Relaxed crystal structures

AgScP2Se6 (P-31c), relaxed in r2SCAN+D4:
{"group": "P-31c", "cell": {"a": 6.471, "c": 13.516}, "sites": [["Ag", "2c", "1/3", "2/3", 0.25], ["Sc", "2a", 0, 0, 0.25], ["P", "4f", "1/3", "2/3", 0.6674], ["Se", "12i", 0.0221, 0.331, 0.6204]]}

AgScSe2 (R-3m), relaxed in r2SCAN+D4:
{"group": "R-3m", "cell": {"a": 3.917, "c": 19.621}, "sites": [["Sc", "3a", 0, 0, 0], ["Ag", "3b", 0, 0, 0.5], ["Se", "6c", 0, 0, 0.2563]]}

Ag2Se (P212121), relaxed in r2SCAN+D4:
{"group": "P2_12_12_1", "cell": {"a": 4.436, "b": 7.046, "c": 7.579}, "sites": [["Ag", "4a", 0.8185, 0.1187, 0.4486], ["Ag", "4a", 0.4844, 0.7706, 0.373], ["Se", "4a", 0.1213, 0.9936, 0.1634]]}

Ag2Se (Cmcm), relaxed in r2SCAN+D4:
{"group": "Cmcm", "cell": {"a": 5.02, "b": 7.165, "c": 6.903}, "sites": [["Ag", "4a", 0, 0, 0], ["Ag", "4c", 0, 0.6504, 0.25], ["Se", "4c", 0, 0.265, 0.25]]}

AgScSe2 (R3m), relaxed in r2SCAN+D4:
{"group": "R3m", "cell": {"a": 3.906, "c": 21.34}, "sites": [["Sc", "3a", 0, 0, 0], ["Ag", "3a", 0, 0, 0.148], ["Se", "3a", 0, 0, 0.2667], ["Se", "3a", 0, 0, 0.7412]]}

Ag2Se (P4/nmm), relaxed in r2SCAN+D4:
{"group": "P4/nmm", "origin": 2, "cell": {"a": 5.807, "c": 4.186}, "sites": [["Ag", "4d", 0, 0, 0], ["Se", "2c", 0.25, 0.25, 0.3635]]}

Ag2Se (P4212), relaxed in r2SCAN+D4:
{"group": "P42_12", "cell": {"a": 5.645, "c": 4.236}, "sites": [["Ag", "4e", 0.1916, 0.1916, 0], ["Se", "2c", 0, 0.5, 0.3657]]}

Ag2PSe3 (R-3), relaxed in r2SCAN+D4:
{"group": "R-3", "cell": {"a": 6.626, "c": 21.211}, "sites": [["Ag", "6c", 0, 0, 0.1915], ["Ag", "6c", 0, 0, 0.3233], ["P", "6c", 0, 0, 0.0538], ["Se", "18f", 0.2921, -0.0463, 0.084]]}

Ag2Se (Pbcm), relaxed in r2SCAN+D4:
{"group": "Pbcm", "cell": {"a": 6.742, "b": 5.614, "c": 6.703}, "sites": [["Ag", "4c", 0.2994, 0.25, 0], ["Ag", "4d", 0.9573, 0.4118, 0.25], ["Se", "4d", 0.3133, 0.5907, 0.25]]}
